Relaxed structures from a DFT study of interstitial O at the 30° Shockley partial in Ge (Fd-3m)

They can include metastable forms and reference structures, such as a clean host or a free molecule. Learned potentials proposed many of the starting structures, and made any amorphous part.

The defect in the dipole's cell (Ge576O), relaxed in r2SCAN:
577
Lattice="21.4749 -19.7064 0.976 20.3655 19.7064 -0.8394 0 0 16.0607" pbc="T T T"
Ge 12.516 9.424 -0.336
Ge 28.77 10.249 -0.282
Ge 17.225 6.143 -0.162
Ge 26.494 6.955 -0.193
Ge 26.472 9.405 -0.2
Ge 14.857 10.235 -0.213
Ge 14.889 12.705 -0.186
Ge 21.94 2.856 -0.053
Ge 17.278 3.685 -0.093
Ge 24.243 3.681 -0.083
Ge 24.187 6.134 -0.137
Ge 19.547 6.956 -0.133
Ge 19.528 9.414 -0.147
Ge 21.848 10.23 -0.145
Ge 21.856 12.689 -0.113
Ge 17.229 13.515 -0.12
Ge 24.171 13.509 -0.142
Ge 24.211 15.967 -0.074
Ge 17.299 15.977 -0.038
Ge 19.635 16.806 -0.019
Ge 19.738 -0.419 0.088
Ge 15.197 0.404 0.074
Ge 22.037 0.401 0.065
Ge 12.933 -0.431 0.154
Ge 24.421 -3.706 0.276
Ge 12.965 -2.902 0.287
Ge 26.696 -2.882 0.326
Ge 29.327 -6.921 0.413
Ge 10.745 -6.306 0.459
Ge 31.683 -6.062 0.521
Ge 10.738 -3.899 0.459
Ge 31.877 -3.563 0.54
Ge 8.408 -7.026 0.584
Ge 6.145 -2.897 0.703
Ge 6.206 -0.411 0.879
Ge 34.186 -2.833 0.951
Ge 3.951 0.426 0.978
Ge 41.302 -0.427 1.113
Ge 39.019 0.416 1.175
Ge 4.236 2.885 1.204
Ge 6.604 3.687 1.282
Ge 34.295 -0.376 1.359
Ge 6.649 6.155 1.369
Ge 34.567 3.765 1.493
Ge 34.583 6.203 1.538
Ge 8.997 6.945 1.578
Ge 11.349 10.273 1.641
Ge 32.263 2.989 1.71
Ge 13.713 6.137 1.747
Ge 29.956 7.005 1.668
Ge 29.941 9.444 1.693
Ge 9.6 -0.656 1.794
Ge 11.434 2.81 1.754
Ge 13.754 3.671 1.833
Ge 27.666 6.145 1.802
Ge 16.042 6.957 1.83
Ge 16.032 9.421 1.81
Ge 25.315 10.222 1.818
Ge 25.315 12.672 1.845
Ge 18.456 2.86 1.94
Ge 25.415 2.858 1.924
Ge 20.769 3.677 1.943
Ge 27.71 3.69 1.853
Ge 20.713 6.134 1.884
Ge 23.026 6.95 1.871
Ge 23.003 9.405 1.859
Ge 18.361 10.234 1.857
Ge 18.381 12.696 1.891
Ge 20.707 13.515 1.906
Ge 30.096 -0.399 2.008
Ge 25.549 0.401 2.012
Ge 20.763 15.974 1.982
Ge 23.084 16.804 1.959
Ge 16.282 -0.421 2.136
Ge 23.242 -0.421 2.064
Ge 11.748 0.383 2.134
Ge 18.581 0.406 2.094
Ge 18.77 -16.817 2.193
Ge 21.092 -15.988 2.172
Ge 21.139 -13.529 2.248
Ge 21.009 -3.697 2.234
Ge 16.411 -2.877 2.228
Ge 16.523 -12.691 2.306
Ge 23.465 -12.711 2.264
Ge 16.518 -10.242 2.333
Ge 23.476 -10.25 2.296
Ge 18.827 -9.425 2.294
Ge 25.805 -9.434 2.342
Ge 18.797 -6.971 2.283
Ge 25.788 -6.971 2.32
Ge 14.167 -6.167 2.347
Ge 21.106 -6.153 2.274
Ge 14.121 -3.713 2.293
Ge 28.073 -3.683 2.278
Ge 23.3 -2.874 2.261
Ge 28.117 -6.144 2.395
Ge 9.581 -3.012 2.433
Ge 30.414 -2.824 2.352
Ge 32.25 0.631 2.35
Ge 30.493 -10.274 2.506
Ge 11.892 -9.464 2.456
Ge 11.877 -7.025 2.48
Ge 32.846 -6.945 2.568
Ge 7.255 -6.221 2.611
Ge 7.278 -3.782 2.655
Ge 35.204 -6.173 2.792
Ge 7.58 0.374 2.803
Ge 35.321 -3.712 2.925
Ge 37.663 -2.897 2.975
Ge 2.837 -0.429 2.979
Ge 0.554 0.415 3.041
Ge 37.908 -0.434 3.181
Ge 35.654 0.41 3.28
Ge 7.803 2.823 3.271
Ge 35.707 2.892 3.449
Ge 10.176 6.083 3.623
Ge 33.427 7.008 3.565
Ge 10.172 3.585 3.686
Ge 31.101 3.877 3.682
Ge 31.091 6.284 3.686
Ge 12.511 6.939 3.726
Ge 12.517 9.424 3.679
Ge 28.787 10.233 3.731
Ge 26.505 6.96 3.819
Ge 26.478 9.412 3.814
Ge 14.856 10.235 3.807
Ge 14.881 12.705 3.839
Ge 14.948 2.854 3.885
Ge 28.871 2.883 3.859
Ge 17.27 3.678 3.925
Ge 24.252 3.677 3.93
Ge 17.218 6.138 3.855
Ge 24.199 6.133 3.875
Ge 19.541 6.952 3.883
Ge 19.527 9.412 3.867
Ge 21.847 10.23 3.87
Ge 21.864 12.689 3.9
Ge 17.222 13.514 3.904
Ge 24.182 13.51 3.871
Ge 24.233 15.97 3.935
Ge 28.907 0.412 3.989
Ge 21.947 2.86 3.962
Ge 17.303 15.974 4.002
Ge 19.631 16.805 4.013
Ge 19.788 -0.415 4.092
Ge 26.641 -0.421 4.072
Ge 15.07 0.401 4.124
Ge 22.087 0.407 4.069
Ge 22.224 -16.819 4.172
Ge 17.643 -15.978 4.226
Ge 24.563 -15.988 4.196
Ge 17.567 -3.699 4.245
Ge 24.558 -3.698 4.247
Ge 19.86 -2.87 4.226
Ge 12.763 -0.456 4.233
Ge 17.673 -13.522 4.293
Ge 24.621 -13.527 4.275
Ge 19.988 -12.702 4.265
Ge 26.96 -12.714 4.341
Ge 19.99 -10.245 4.296
Ge 22.31 -9.428 4.3
Ge 15.336 -6.976 4.344
Ge 22.285 -6.97 4.286
Ge 17.639 -6.152 4.291
Ge 24.607 -6.156 4.313
Ge 12.965 -2.904 4.309
Ge 26.884 -2.87 4.266
Ge 13.063 -10.268 4.431
Ge 26.985 -10.243 4.364
Ge 15.361 -9.425 4.35
Ge 29.333 -6.944 4.43
Ge 29.324 -9.428 4.484
Ge 10.696 -6.176 4.484
Ge 31.674 -6.09 4.533
Ge 10.68 -3.713 4.492
Ge 31.682 -3.596 4.452
Ge 8.405 -7.026 4.6
Ge 6.189 -2.927 4.707
Ge 6.404 -0.46 4.824
Ge 34.083 -2.858 4.88
Ge 4.103 0.406 4.941
Ge 32.317 0.631 4.919
Ge 41.239 -0.427 5.176
Ge 38.955 0.416 5.249
Ge 4.258 2.876 5.206
Ge 34.457 -0.423 5.253
Ge 6.619 3.679 5.277
Ge 6.658 6.15 5.372
Ge 34.588 3.777 5.476
Ge 34.591 6.213 5.547
Ge 32.294 2.985 5.59
Ge 9.003 6.941 5.588
Ge 29.951 7.013 5.733
Ge 29.94 9.449 5.735
Ge 11.346 10.273 5.655
Ge 11.403 2.793 5.783
Ge 13.701 6.124 5.767
Ge 27.66 6.152 5.824
Ge 16.034 6.947 5.847
Ge 16.03 9.412 5.825
Ge 25.313 10.218 5.834
Ge 30.268 -0.371 5.918
Ge 25.413 2.862 5.947
Ge 13.736 3.652 5.853
Ge 27.705 3.698 5.864
Ge 20.715 6.135 5.897
Ge 23.028 6.95 5.881
Ge 23.003 9.404 5.872
Ge 18.362 10.226 5.872
Ge 18.386 12.687 5.903
Ge 25.31 12.668 5.866
Ge 20.713 13.511 5.917
Ge 18.461 2.863 5.953
Ge 20.772 3.679 5.957
Ge 20.784 15.97 5.992
Ge 23.103 16.805 5.967
Ge 16.32 -0.421 6.102
Ge 23.224 -0.421 6.109
Ge 18.61 0.409 6.076
Ge 25.516 0.406 6.078
Ge 18.76 -16.816 6.218
Ge 21.085 -15.984 6.196
Ge 21.059 -3.693 6.229
Ge 16.407 -2.877 6.24
Ge 23.374 -2.875 6.234
Ge 21.135 -13.525 6.266
Ge 16.531 -12.684 6.314
Ge 23.461 -12.702 6.282
Ge 16.523 -10.235 6.346
Ge 23.48 -10.241 6.311
Ge 18.834 -9.42 6.309
Ge 18.804 -6.966 6.3
Ge 25.803 -6.96 6.335
Ge 21.117 -6.149 6.287
Ge 14.12 -3.716 6.317
Ge 28.102 -3.662 6.32
Ge 11.572 0.357 6.257
Ge 11.892 -9.467 6.442
Ge 25.811 -9.426 6.36
Ge 11.88 -7.031 6.442
Ge 14.17 -6.17 6.355
Ge 28.137 -6.133 6.408
Ge 30.441 -2.806 6.388
Ge 30.493 -10.278 6.521
Ge 32.838 -6.946 6.589
Ge 7.247 -6.226 6.632
Ge 9.547 -3.001 6.583
Ge 7.255 -3.79 6.704
Ge 35.185 -6.159 6.811
Ge 35.229 -3.687 6.91
Ge 2.907 -0.426 6.936
Ge 7.393 0.412 6.927
Ge 37.595 -2.887 6.977
Ge 0.623 0.417 7.01
Ge 37.752 -0.417 7.239
Ge 9.529 -0.649 7.258
Ge 7.766 2.845 7.305
Ge 35.451 0.448 7.354
Ge 35.66 2.915 7.47
Ge 10.167 6.085 7.642
Ge 33.431 7.011 7.578
Ge 10.154 3.591 7.708
Ge 31.157 3.701 7.678
Ge 31.138 6.163 7.691
Ge 12.505 6.939 7.742
Ge 12.514 9.423 7.692
Ge 28.769 10.251 7.746
Ge 26.494 6.955 7.838
Ge 26.472 9.405 7.831
Ge 14.855 10.234 7.817
Ge 14.882 12.704 7.843
Ge 29.078 0.443 7.943
Ge 14.962 2.854 7.897
Ge 28.87 2.89 7.868
Ge 17.277 3.685 7.938
Ge 24.245 3.682 7.946
Ge 17.225 6.143 7.87
Ge 24.188 6.135 7.892
Ge 19.547 6.955 7.898
Ge 19.529 9.413 7.884
Ge 21.849 10.229 7.886
Ge 21.858 12.687 7.918
Ge 17.224 13.514 7.909
Ge 24.173 13.509 7.888
Ge 21.942 2.856 7.978
Ge 17.299 15.976 7.982
Ge 24.216 15.966 7.958
Ge 19.636 16.806 8.007
Ge 19.744 -0.418 8.118
Ge 26.768 -0.412 8.057
Ge 15.195 0.405 8.104
Ge 22.044 0.401 8.095
Ge 22.241 -16.817 8.179
Ge 17.618 -15.983 8.245
Ge 24.578 -15.99 8.199
Ge 17.576 -3.695 8.249
Ge 19.878 -2.873 8.22
Ge 12.931 -0.43 8.184
Ge 17.662 -13.524 8.31
Ge 24.628 -13.528 8.282
Ge 19.98 -12.704 8.282
Ge 19.991 -10.245 8.312
Ge 22.311 -9.426 8.316
Ge 22.293 -6.967 8.3
Ge 17.631 -6.15 8.304
Ge 24.617 -6.15 8.326
Ge 24.564 -3.69 8.262
Ge 12.96 -2.901 8.32
Ge 26.89 -2.864 8.291
Ge 26.968 -12.723 8.35
Ge 26.986 -10.251 8.378
Ge 13.047 -10.248 8.446
Ge 15.357 -9.43 8.365
Ge 15.327 -6.979 8.359
Ge 29.326 -6.947 8.45
Ge 29.324 -9.432 8.5
Ge 10.744 -6.305 8.49
Ge 10.735 -3.899 8.491
Ge 31.672 -3.596 8.49
Ge 8.408 -7.025 8.614
Ge 31.664 -6.092 8.556
Ge 6.148 -2.898 8.734
Ge 34.048 -2.832 8.917
Ge 6.207 -0.412 8.91
Ge 3.952 0.426 9.008
Ge 41.302 -0.427 9.141
Ge 39.019 0.417 9.202
Ge 4.236 2.885 9.233
Ge 6.604 3.686 9.312
Ge 34.274 -0.382 9.375
Ge 6.648 6.154 9.398
Ge 34.567 3.771 9.521
Ge 34.585 6.209 9.567
Ge 8.997 6.94 9.61
Ge 32.26 3.01 9.735
Ge 29.956 7.012 9.695
Ge 29.941 9.449 9.722
Ge 11.347 10.269 9.671
Ge 9.6 -0.656 9.825
Ge 11.434 2.811 9.784
Ge 13.712 6.137 9.778
Ge 27.667 6.149 9.834
Ge 16.031 9.422 9.839
Ge 25.315 10.221 9.849
Ge 13.753 3.671 9.863
Ge 27.714 3.694 9.888
Ge 20.713 6.133 9.914
Ge 16.041 6.958 9.86
Ge 23.027 6.95 9.902
Ge 23.004 9.404 9.89
Ge 18.361 10.235 9.887
Ge 18.381 12.696 9.918
Ge 25.315 12.672 9.876
Ge 20.707 13.515 9.934
Ge 30.106 -0.392 10.04
Ge 25.556 0.41 10.046
Ge 18.456 2.86 9.969
Ge 25.418 2.865 9.954
Ge 20.769 3.677 9.973
Ge 20.764 15.974 10.008
Ge 23.084 16.804 9.988
Ge 23.253 -0.42 10.093
Ge 18.582 0.406 10.122
Ge 18.77 -16.816 10.221
Ge 21.092 -15.987 10.201
Ge 21.05 -3.693 10.237
Ge 23.36 -2.876 10.24
Ge 16.282 -0.421 10.165
Ge 11.747 0.384 10.165
Ge 21.139 -13.528 10.277
Ge 16.526 -12.687 10.334
Ge 23.465 -12.71 10.293
Ge 23.477 -10.249 10.326
Ge 18.831 -9.421 10.321
Ge 18.803 -6.967 10.308
Ge 21.113 -6.149 10.295
Ge 14.121 -3.712 10.321
Ge 28.084 -3.683 10.344
Ge 16.412 -2.877 10.254
Ge 16.521 -10.238 10.361
Ge 25.807 -9.435 10.374
Ge 25.791 -6.971 10.352
Ge 14.167 -6.166 10.376
Ge 28.12 -6.148 10.428
Ge 30.408 -2.819 10.421
Ge 32.253 0.656 10.371
Ge 30.491 -10.281 10.539
Ge 11.893 -9.462 10.485
Ge 11.877 -7.024 10.51
Ge 9.581 -3.012 10.466
Ge 32.838 -6.95 10.605
Ge 7.255 -6.221 10.642
Ge 7.279 -3.782 10.688
Ge 35.194 -6.165 10.817
Ge 7.58 0.374 10.834
Ge 35.275 -3.697 10.892
Ge 37.636 -2.897 10.973
Ge 2.837 -0.429 11.009
Ge 0.553 0.414 11.069
Ge 37.905 -0.438 11.202
Ge 35.65 0.403 11.299
Ge 7.802 2.823 11.302
Ge 35.705 2.89 11.474
Ge 33.429 7.011 11.595
Ge 10.172 3.585 11.717
Ge 31.099 3.892 11.711
Ge 10.176 6.083 11.655
Ge 31.089 6.296 11.715
Ge 12.517 9.425 11.71
Ge 12.512 6.94 11.757
Ge 26.478 9.412 11.845
Ge 14.855 10.241 11.834
Ge 28.788 10.232 11.763
Ge 14.948 2.854 11.915
Ge 28.875 2.881 11.894
Ge 17.218 6.138 11.885
Ge 24.199 6.135 11.906
Ge 19.541 6.953 11.913
Ge 26.505 6.961 11.851
Ge 19.526 9.413 11.897
Ge 21.847 10.231 11.9
Ge 14.88 12.713 11.863
Ge 21.863 12.69 11.929
Ge 17.222 13.517 11.93
Ge 24.181 13.51 11.901
Ge 28.925 0.405 12.025
Ge 21.948 2.859 11.99
Ge 17.271 3.678 11.955
Ge 24.251 3.679 11.96
Ge 17.288 15.978 12.011
Ge 24.231 15.97 11.966
Ge 19.622 16.806 12.032
Ge 19.788 -0.416 12.118
Ge 26.644 -0.407 12.11
Ge 22.087 0.404 12.094
Ge 22.223 -16.82 12.201
Ge 24.562 -15.99 12.225
Ge 19.878 -2.872 12.231
Ge 15.071 0.401 12.153
Ge 17.641 -15.979 12.253
Ge 17.671 -13.523 12.322
Ge 24.618 -13.53 12.305
Ge 19.985 -12.705 12.294
Ge 19.986 -10.247 12.325
Ge 22.305 -9.433 12.329
Ge 22.274 -6.974 12.313
Ge 17.642 -6.151 12.317
Ge 24.593 -6.165 12.339
Ge 17.579 -3.698 12.261
Ge 24.529 -3.703 12.27
Ge 12.967 -2.904 12.339
Ge 26.837 -2.857 12.284
Ge 12.764 -0.456 12.263
Ge 26.959 -12.718 12.371
Ge 26.98 -10.248 12.397
Ge 15.363 -9.423 12.379
Ge 15.338 -6.974 12.371
Ge 13.065 -10.265 12.46
Ge 29.323 -9.435 12.517
Ge 29.32 -6.951 12.464
Ge 10.697 -6.176 12.515
Ge 10.681 -3.713 12.523
Ge 31.744 -3.613 12.46
Ge 8.406 -7.027 12.631
Ge 31.669 -6.102 12.578
Ge 6.188 -2.927 12.739
Ge 34.125 -2.854 12.896
Ge 6.403 -0.46 12.855
Ge 32.352 0.7 12.928
Ge 4.102 0.406 12.972
Ge 41.236 -0.428 13.203
Ge 4.258 2.876 13.237
Ge 34.458 -0.414 13.279
Ge 38.95 0.412 13.275
Ge 6.618 3.679 13.308
Ge 6.658 6.15 13.403
Ge 34.608 3.798 13.504
Ge 32.315 3.032 13.617
Ge 34.601 6.228 13.577
Ge 9.003 6.942 13.62
Ge 11.348 10.273 13.687
Ge 11.403 2.793 13.814
Ge 13.701 6.124 13.798
Ge 29.952 7.012 13.767
Ge 29.941 9.449 13.767
Ge 30.344 -0.299 13.949
Ge 13.737 3.652 13.883
Ge 27.705 3.695 13.896
Ge 20.715 6.135 13.926
Ge 27.661 6.15 13.855
Ge 16.034 6.949 13.876
Ge 23.028 6.95 13.912
Ge 16.029 9.415 13.852
Ge 23.002 9.404 13.903
Ge 18.361 10.229 13.901
Ge 25.313 10.219 13.864
Ge 18.385 12.691 13.931
Ge 25.309 12.668 13.897
Ge 20.712 13.513 13.946
Ge 18.461 2.861 13.981
Ge 25.41 2.864 13.978
Ge 20.772 3.678 13.986
Ge 20.772 15.972 14.018
Ge 23.095 16.805 13.995
Ge 16.32 -0.423 14.13
Ge 23.213 -0.422 14.138
Ge 18.61 0.407 14.104
Ge 25.504 0.409 14.11
Ge 18.755 -16.822 14.246
Ge 21.078 -15.993 14.225
Ge 21.124 -13.537 14.296
Ge 16.538 -12.676 14.344
Ge 23.448 -12.722 14.313
Ge 23.454 -10.268 14.343
Ge 18.834 -9.418 14.339
Ge 18.8 -6.966 14.329
Ge 21.11 -6.151 14.317
Ge 14.128 -3.716 14.344
Ge 21.037 -3.695 14.253
Ge 16.417 -2.879 14.262
Ge 23.34 -2.877 14.26
Ge 11.573 0.356 14.287
Ge 16.525 -10.23 14.377
Ge 25.778 -9.47 14.394
Ge 25.738 -7.021 14.367
Ge 14.173 -6.17 14.385
Ge 28.057 -6.224 14.429
Ge 27.737 -3.799 14.413
Ge 11.894 -9.468 14.473
Ge 11.883 -7.031 14.473
Ge 30.878 -2.647 14.495
Ge 30.494 -10.276 14.556
Ge 32.849 -6.946 14.626
Ge 9.548 -3.002 14.613
Ge 7.247 -6.227 14.663
Ge 7.255 -3.79 14.735
Ge 35.196 -6.155 14.842
Ge 35.261 -3.684 14.941
Ge 37.615 -2.886 15.004
Ge 2.905 -0.426 14.966
Ge 0.62 0.415 15.04
Ge 7.393 0.412 14.958
O 29.323 -3.292 15.061
Ge 9.529 -0.649 15.288
Ge 37.754 -0.417 15.27
Ge 7.766 2.846 15.336
Ge 35.452 0.45 15.384
Ge 35.661 2.917 15.5
Ge 33.43 7.007 15.61
Ge 10.154 3.592 15.738
Ge 31.155 3.688 15.714
Ge 10.167 6.087 15.674
Ge 31.136 6.153 15.725
Ge 12.506 6.94 15.773
Ge 14.963 2.853 15.927
Ge 28.863 2.87 15.897
Ge 29.068 0.418 15.97
Ge 26.747 -0.434 16.079
Ge 22.239 -16.818 16.21
Ge 24.577 -15.99 16.23
Ge 17.619 -15.986 16.276
Ge 17.659 -13.527 16.341
Ge 24.628 -13.528 16.313
Ge 19.976 -12.71 16.314
Ge 19.981 -10.253 16.344
Ge 22.299 -9.438 16.349
Ge 22.271 -6.98 16.335
Ge 17.63 -6.152 16.337
Ge 17.572 -3.696 16.282
Ge 19.871 -2.874 16.256
Ge 26.969 -12.72 16.382
Ge 26.99 -10.247 16.41
Ge 15.356 -9.432 16.396
Ge 15.326 -6.981 16.391
Ge 24.585 -6.164 16.364
Ge 13.046 -10.252 16.478
Ge 29.33 -9.412 16.529
